Relaxed surfaces of LiGeZn (F-43m)

Miller indices refer to the conventional cell with roughly a = 5.8 Å. A slab's termination, or an adsorbate's site, needn't be the most stable one. Unless it was free, the lattice is the bulk crystal's, which may come from another functional.

A (210) slab (20 Ge, 20 Li and 20 Zn atoms), relaxed in PBEsol with the first 20 atoms held:
60
Lattice="5.8422 0 0 0 13.0635 0 0 0 27.1235" pbc="T T F"
Zn 4.382 3.266 11.602
Zn 1.461 9.798 11.602
Li 0 1.306 12.255
Ge 2.921 1.306 12.255
Ge 0 7.838 12.255
Li 2.921 7.838 12.255
Zn 1.461 5.879 12.909
Zn 4.382 12.41 12.909
Ge 0 3.919 13.562
Li 2.921 3.919 13.562
Li 0 10.451 13.562
Ge 2.921 10.451 13.562
Zn 1.461 1.96 14.215
Zn 4.382 8.491 14.215
Ge 0 0 14.868
Li 2.921 0 14.868
Li 0 6.532 14.868
Ge 2.921 6.532 14.868
Zn 4.382 4.572 15.521
Zn 1.461 11.104 15.521
Li 5.716 0.628 7.792
Li 2.82 7.023 7.847
Ge 2.85 0.14 7.979
Ge 5.766 6.442 8.001
Ge 4.149 4.588 8.722
Li 1.319 11.061 8.728
Zn 1.574 4.743 8.939
Zn 4.153 11.399 9.057
Ge 0 2.812 9.431
Ge 2.95 9.237 9.476
Zn 0.958 7.882 9.778
Zn 4.113 1.047 9.929
Zn 1.48 0.765 10.035
Zn 4.367 7.341 10.119
Li 5.778 5.384 10.912
Ge 0.016 11.886 10.893
Ge 3.033 5.394 11.051
Li 2.682 11.928 11.144
Li 1.549 3.315 11.418
Li 4.463 9.835 11.406
Li 1.541 4.535 15.718
Li 4.471 11.055 15.705
Li 5.603 2.442 15.98
Ge 0.112 8.976 16.072
Ge 2.938 2.484 16.23
Li 2.857 8.986 16.211
Zn 1.446 7.029 17.005
Zn 4.401 0.541 17.089
Zn 1.192 0.26 17.194
Zn 3.879 6.488 17.346
Ge 0.029 5.133 17.648
Ge 2.921 11.558 17.693
Zn 1.232 2.97 18.067
Zn 4.496 9.627 18.185
Li 4.24 3.309 18.396
Ge 1.228 9.782 18.402
Ge 5.771 1.167 19.144
Ge 2.845 7.927 19.123
Li 2.795 0.679 19.332
Li 5.741 7.347 19.276

A (210) slab (20 Ge, 20 Li and 20 Zn atoms), relaxed in PBEsol with the first 24 atoms held:
60
Lattice="5.8422 0 0 0 13.0635 0 0 0 26.4703" pbc="T T F"
Zn 4.382 3.266 10.949
Zn 1.461 9.798 10.949
Li 0 1.306 11.602
Ge 2.921 1.306 11.602
Ge 0 7.838 11.602
Li 2.921 7.838 11.602
Zn 1.461 5.879 12.255
Zn 4.382 12.41 12.255
Ge 0 3.919 12.909
Li 2.921 3.919 12.909
Li 0 10.451 12.909
Ge 2.921 10.451 12.909
Zn 1.461 1.96 13.562
Zn 4.382 8.491 13.562
Ge 0 0 14.215
Li 2.921 0 14.215
Li 0 6.532 14.215
Ge 2.921 6.532 14.215
Zn 4.382 4.572 14.868
Zn 1.461 11.104 14.868
Li 0 2.613 15.521
Ge 2.921 2.613 15.521
Ge 0 9.144 15.521
Li 2.921 9.144 15.521
Li 5.824 0.565 7.185
Ge 2.931 0.323 7.409
Ge 0.11 6.886 7.443
Li 4.341 4.859 7.894
Zn 1.225 4.874 8.285
Zn 4.075 11.436 8.286
Li 0.112 9.401 8.558
Li 2.756 2.74 8.915
Ge 0.021 2.758 8.975
Ge 3.178 9.357 9.185
Zn 4.405 7.22 9.404
Zn 1.598 7.34 9.351
Zn 1.415 0.646 9.465
Zn 4.35 0.725 9.485
Ge 2.887 5.194 10.241
Ge 5.806 11.697 10.231
Li 5.705 5.31 10.451
Li 2.731 11.823 10.478
Zn 4.361 0.69 16.275
Zn 1.164 7.231 16.434
Li 2.829 5.283 16.49
Li 5.766 11.72 16.74
Ge 2.933 11.58 16.893
Ge 5.584 5.102 17.089
Zn 1.569 3.359 17.535
Zn 4.589 9.543 17.618
Ge 0.156 1.394 18.127
Ge 2.425 8.456 18.29
Li 3.286 1.68 18.51
Zn 1.707 6.04 18.687
Zn 1.477 12.569 18.72
Li 4.557 6.915 18.832
Ge 3.519 4.389 18.887
Ge 0.826 10.228 18.935
Li 3.457 10.812 19.533
Li 5.837 3.644 19.592

A (110) slab (16 Ge, 16 Li and 16 Zn atoms), relaxed in PBEsol with the first 18 atoms held:
48
Lattice="4.131 0 0 0 11.6843 0 0 0 30.5841" pbc="T T F"
Ge 2.066 0 13.227
Li 2.066 2.921 13.227
Zn 0 4.382 13.227
Ge 2.066 5.842 13.227
Li 2.066 8.763 13.227
Zn 0 10.224 13.227
Li 0 0 15.292
Zn 2.066 1.461 15.292
Ge 0 2.921 15.292
Li 0 5.842 15.292
Zn 2.066 7.303 15.292
Ge 0 8.763 15.292
Ge 2.066 0 17.358
Li 2.066 2.921 17.358
Zn 0 4.382 17.358
Ge 2.066 5.842 17.358
Li 2.066 8.763 17.358
Zn 0 10.224 17.358
Li 0 1.425 7.732
Ge 2.066 8.382 8.625
Ge 2.066 0.219 8.816
Zn 2.066 2.813 8.762
Ge 0 4.207 8.903
Zn 0 6.718 8.996
Zn 0 10.414 8.964
Li 2.066 4.592 10.794
Li 2.066 10.302 10.894
Zn 2.066 7.334 10.979
Zn 2.066 1.489 11.073
Ge 0 8.806 11.054
Ge 0 2.937 11.198
Li 0 0.188 11.265
Li 0 6.223 11.695
Li 0 0.381 18.889
Li 0 6.03 19.319
Ge 0 8.78 19.386
Ge 0 2.964 19.53
Zn 2.066 7.331 19.511
Zn 2.066 1.492 19.605
Li 2.066 4.46 19.69
Li 2.066 10.434 19.791
Zn 0 0.876 21.588
Zn 0 4.572 21.62
Ge 0 10.049 21.681
Ge 2.066 6.061 21.768
Zn 2.066 8.655 21.822
Ge 2.066 2.54 21.959
Li 0 7.267 22.852
